Relaxed surfaces of Sc3TiZrN5 (I4mm)

Miller indices refer to the conventional cell with roughly a = 3.1 Å, c = 22.1 Å. A slab's termination, or an adsorbate's site, needn't be the most stable one. Unless it was free, the lattice is the bulk crystal's, which may come from another functional.

A (001) slab (5 N, 3 Sc, 1 Ti and 1 Zr atoms), relaxed in r2SCAN with the first 2 atoms held:
10
Lattice="3.1604 0 0 0 3.1604 0 0 0 23.906" pbc="T T F"
Sc 0 0 11.781
N 1.58 1.58 11.796
Sc 0 0 7.558
N 1.58 1.58 7.569
N 0 0 9.63
Ti 1.58 1.58 9.676
Zr 1.58 1.58 14.049
N 0 0 14.134
Sc 0 0 16.318
N 1.58 1.58 16.326

A (001) slab with H added as an adsorbate (1 H, 20 N, 12 Sc, 4 Ti and 4 Zr atoms), relaxed in r2SCAN with the first 24 atoms held:
41
Lattice="6.3208 0 0 0 6.3208 0 0 0 23.906" pbc="T T F"
Sc 0 0 6.308
Sc 3.16 0 6.308
N 1.58 1.58 6.319
N 4.741 1.58 6.319
Sc 0 3.16 6.308
Sc 3.16 3.16 6.308
N 1.58 4.741 6.319
N 4.741 4.741 6.319
N 0 0 8.38
N 3.16 0 8.38
Ti 1.58 1.58 8.426
Ti 4.741 1.58 8.426
N 0 3.16 8.38
N 3.16 3.16 8.38
Ti 1.58 4.741 8.426
Ti 4.741 4.741 8.426
Sc 0 0 10.531
Sc 3.16 0 10.531
N 1.58 1.58 10.546
N 4.741 1.58 10.546
Sc 0 3.16 10.531
Sc 3.16 3.16 10.531
N 1.58 4.741 10.546
N 4.741 4.741 10.546
N 0 0 12.826
Zr 1.568 1.568 12.838
Zr 4.752 1.568 12.838
Zr 1.568 4.752 12.838
Zr 4.752 4.752 12.838
N 3.16 0 12.896
N 0 3.16 12.896
N 3.16 3.16 12.872
N 1.594 1.594 15.035
N 4.726 1.594 15.035
N 1.594 4.726 15.035
N 4.726 4.726 15.035
Sc 3.16 0 15.121
Sc 0 3.16 15.121
Sc 3.16 3.16 15.088
Sc 0 0 15.355
H 0 0 17.233

A (001) slab with H added as an adsorbate (1 H, 20 N, 12 Sc, 4 Ti and 4 Zr atoms), relaxed in r2SCAN with the first 24 atoms held:
41
Lattice="6.3208 0 0 0 6.3208 0 0 0 23.906" pbc="T T F"
Sc 0 0 6.308
Sc 3.16 0 6.308
N 1.58 1.58 6.319
N 4.741 1.58 6.319
Sc 0 3.16 6.308
Sc 3.16 3.16 6.308
N 1.58 4.741 6.319
N 4.741 4.741 6.319
N 0 0 8.38
N 3.16 0 8.38
Ti 1.58 1.58 8.426
Ti 4.741 1.58 8.426
N 0 3.16 8.38
N 3.16 3.16 8.38
Ti 1.58 4.741 8.426
Ti 4.741 4.741 8.426
Sc 0 0 10.531
Sc 3.16 0 10.531
N 1.58 1.58 10.546
N 4.741 1.58 10.546
Sc 0 3.16 10.531
Sc 3.16 3.16 10.531
N 1.58 4.741 10.546
N 4.741 4.741 10.546
Zr 1.56 1.58 12.846
Zr 4.761 1.58 12.846
Zr 1.567 4.741 12.828
Zr 4.754 4.741 12.828
N 0 0 12.886
N 3.16 0.011 12.869
N 3.16 3.15 12.869
N 0 3.161 12.886
N 1.653 4.741 14.967
N 4.668 4.741 14.967
N 1.57 1.58 15.09
N 4.751 1.58 15.09
Sc 3.16 3.164 15.069
Sc 3.16 6.317 15.069
Sc 0 3.229 15.272
Sc 0 6.252 15.272
H 0 4.741 16.811

A (001) slab with H added as an adsorbate (1 H, 20 N, 12 Sc, 4 Ti and 4 Zr atoms), relaxed in r2SCAN with the first 16 atoms held:
41
Lattice="6.3208 0 0 0 6.3208 0 0 0 23.906" pbc="T T F"
Sc 0 0 6.338
Sc 3.16 0 6.338
N 1.58 1.58 6.33
N 4.741 1.58 6.33
Sc 0 3.16 6.338
Sc 3.16 3.16 6.338
N 1.58 4.741 6.33
N 4.741 4.741 6.33
N 0 0 8.522
N 3.16 0 8.522
N 0 3.16 8.522
N 3.16 3.16 8.522
Zr 1.58 1.58 8.607
Zr 4.741 1.58 8.607
Zr 1.58 4.741 8.607
Zr 4.741 4.741 8.607
Sc 0 0.003 10.856
Sc 3.16 0.005 10.892
N 1.58 1.58 10.89
N 4.741 1.58 10.89
Sc 0 3.157 10.856
Sc 3.16 3.156 10.892
N 1.582 4.741 10.864
N 4.738 4.741 10.864
N 3.16 0.023 13.014
Ti 1.504 1.58 13.019
Ti 4.817 1.58 13.019
N 3.16 3.137 13.014
Ti 1.508 4.741 13.025
Ti 4.813 4.741 13.025
N 0 3.168 13.06
N 0 6.313 13.06
N 1.655 4.741 14.961
N 4.665 4.741 14.961
Sc 3.16 0.007 15.069
N 1.562 1.58 15.098
N 4.759 1.58 15.098
Sc 3.16 3.153 15.069
Sc 0 3.218 15.273
Sc 0 6.263 15.273
H 0 4.741 16.795

A (110) slab (20 N, 12 Sc, 4 Ti and 4 Zr atoms), relaxed in r2SCAN:
40
Lattice="4.4695 0 0 -2.2347 11.1182 0 0 0 21.7042" pbc="T T F"
N 0 2.296 7.448
Zr 2.235 2.289 7.542
N 2.235 4.52 7.482
Sc 0 4.595 7.532
N 0 6.876 7.537
N 0 11.093 7.52
Sc 2.235 6.838 7.574
N 2.235 8.965 7.646
Sc 2.235 11.084 7.559
Ti 0 8.956 7.79
N 0 0.013 9.712
N 2.235 2.306 9.658
N 0 4.539 9.696
Sc 2.235 4.584 9.727
N 2.235 6.809 9.723
N 0 8.961 9.741
Sc 2.235 0.025 9.76
Zr 0 2.28 9.751
Sc 0 6.772 9.764
Ti 2.235 8.981 9.808
Sc 0 0.025 11.944
Sc 2.235 6.772 11.94
Ti 0 8.981 11.896
N 2.235 0.013 11.992
N 0 2.306 12.046
Zr 2.235 2.28 11.953
N 2.235 4.539 12.008
Sc 0 4.584 11.977
N 0 6.809 11.981
N 2.235 8.961 11.963
Ti 2.235 8.956 13.914
Sc 0 6.838 14.13
N 0 8.965 14.058
Sc 0 11.084 14.145
Zr 0 2.289 14.162
N 0 4.52 14.222
Sc 2.235 4.595 14.172
N 2.235 6.876 14.167
N 2.235 11.093 14.185
N 2.235 2.296 14.257

A (110) slab with H added as an adsorbate (1 H, 40 N, 24 Sc, 8 Ti and 8 Zr atoms), relaxed in r2SCAN with the first 40 atoms held:
81
Lattice="8.939 0 0 -2.2347 11.1182 0 0 0 21.7042" pbc="T T F"
N 0 2.296 6.198
N 4.469 2.296 6.198
N 2.235 4.52 6.232
N 6.704 4.52 6.232
Zr 2.235 2.289 6.292
Zr 6.704 2.289 6.292
Sc 0 4.595 6.282
Sc 4.469 4.595 6.282
Sc 2.235 6.838 6.324
Sc 6.704 6.838 6.324
N 0 6.876 6.287
N 4.469 6.876 6.287
N 0 11.093 6.27
Sc 2.235 11.084 6.309
N 4.469 11.093 6.27
Sc 6.704 11.084 6.309
N 2.235 8.965 6.396
N 6.704 8.965 6.396
Ti 0 8.956 6.54
Ti 4.469 8.956 6.54
N 2.235 2.306 8.408
N 6.704 2.306 8.408
N 0 4.539 8.446
N 4.469 4.539 8.446
N 0 0.013 8.462
Sc 2.235 0.025 8.51
N 4.469 0.013 8.462
Sc 6.704 0.025 8.51
Zr 0 2.28 8.501
Zr 4.469 2.28 8.501
Sc 2.235 4.584 8.477
Sc 6.704 4.584 8.477
Sc 0 6.772 8.514
N 2.235 6.809 8.473
Sc 4.469 6.772 8.514
N 6.704 6.809 8.473
N 0 8.961 8.491
N 4.469 8.961 8.491
Ti 2.235 8.981 8.558
Ti 6.704 8.981 8.558
Sc 0 0.044 10.714
N 2.233 0.019 10.747
Sc 4.47 0.029 10.702
N 6.706 0.018 10.747
Zr 2.203 2.287 10.723
Zr 6.736 2.287 10.723
Sc 0 4.561 10.748
Sc 4.469 4.581 10.733
N -0.001 6.81 10.732
Sc 2.232 6.77 10.694
N 4.47 6.809 10.731
Sc 6.707 6.77 10.693
Ti -0.002 8.979 10.651
N 2.234 8.963 10.713
Ti 4.472 8.98 10.652
N 6.705 8.965 10.71
N 0 2.302 10.77
N 4.47 2.301 10.8
N 2.234 4.538 10.763
N 6.705 4.537 10.763
Ti 2.231 8.955 12.664
Ti 6.706 8.962 12.66
N 0 8.967 12.803
N 4.47 8.966 12.802
Zr 4.47 2.289 12.911
Sc 2.234 4.595 12.938
Sc 6.705 4.595 12.938
Sc -0.002 6.835 12.885
Sc 4.472 6.84 12.884
N 2.235 6.882 12.913
N 6.704 6.877 12.913
Sc -0.007 11.087 12.913
N 2.235 11.097 12.93
Sc 4.477 11.085 12.913
N 6.704 11.069 12.915
N 2.243 2.3 12.978
N 6.695 2.299 12.978
N 0 4.526 12.964
N 4.469 4.518 12.968
Zr 0 2.304 13.163
H -0.001 2.197 15.097

A (110) slab with H added as an adsorbate (1 H, 40 N, 24 Sc, 8 Ti and 8 Zr atoms), relaxed in r2SCAN with the first 40 atoms held:
81
Lattice="8.939 0 0 -2.2347 11.1182 0 0 0 21.7042" pbc="T T F"
N 0 2.296 6.198
N 4.469 2.296 6.198
N 2.235 4.52 6.232
N 6.704 4.52 6.232
Zr 2.235 2.289 6.292
Zr 6.704 2.289 6.292
Sc 0 4.595 6.282
Sc 4.469 4.595 6.282
Sc 2.235 6.838 6.324
Sc 6.704 6.838 6.324
N 0 6.876 6.287
N 4.469 6.876 6.287
N 0 11.093 6.27
Sc 2.235 11.084 6.309
N 4.469 11.093 6.27
Sc 6.704 11.084 6.309
N 2.235 8.965 6.396
N 6.704 8.965 6.396
Ti 0 8.956 6.54
Ti 4.469 8.956 6.54
N 2.235 2.306 8.408
N 6.704 2.306 8.408
N 0 4.539 8.446
N 4.469 4.539 8.446
N 0 0.013 8.462
Sc 2.235 0.025 8.51
N 4.469 0.013 8.462
Sc 6.704 0.025 8.51
Zr 0 2.28 8.501
Zr 4.469 2.28 8.501
Sc 2.235 4.584 8.477
Sc 6.704 4.584 8.477
Sc 0 6.772 8.514
N 2.235 6.809 8.473
Sc 4.469 6.772 8.514
N 6.704 6.809 8.473
N 0 8.961 8.491
N 4.469 8.961 8.491
Ti 2.235 8.981 8.558
Ti 6.704 8.981 8.558
Sc -0.001 0.02 10.7
N 2.237 0.011 10.748
Sc 4.47 0.006 10.715
N 6.702 0.013 10.748
Zr 2.236 2.282 10.708
Zr 6.703 2.283 10.708
Sc 0.003 4.588 10.728
Sc 4.467 4.592 10.728
N 0.002 6.811 10.736
Sc 2.234 6.792 10.704
N 4.467 6.813 10.736
Sc 6.705 6.775 10.692
Ti 0.062 8.972 10.671
N 2.236 8.962 10.696
Ti 4.405 8.971 10.669
N 6.704 8.963 10.712
N 0 2.301 10.793
N 4.469 2.305 10.788
N 2.235 4.535 10.755
N 6.704 4.541 10.757
Ti 6.705 8.954 12.655
N -0.023 8.962 12.786
N 4.487 8.963 12.788
N 4.47 0.031 12.91
Zr 0.001 2.292 12.915
Zr 4.468 2.281 12.911
Sc 2.238 4.604 12.919
Sc 6.701 4.597 12.921
Sc 0.001 6.834 12.897
N 2.235 6.84 12.903
Sc 4.469 6.834 12.897
N 6.705 6.879 12.913
Ti 2.238 8.935 12.873
Sc 0.006 11.08 12.91
Sc 4.463 11.082 12.911
N 6.704 11.089 12.93
N 2.232 2.291 12.995
N 6.706 2.296 12.995
N -0.003 4.514 12.97
N 4.472 4.523 12.969
H 2.229 9 14.65
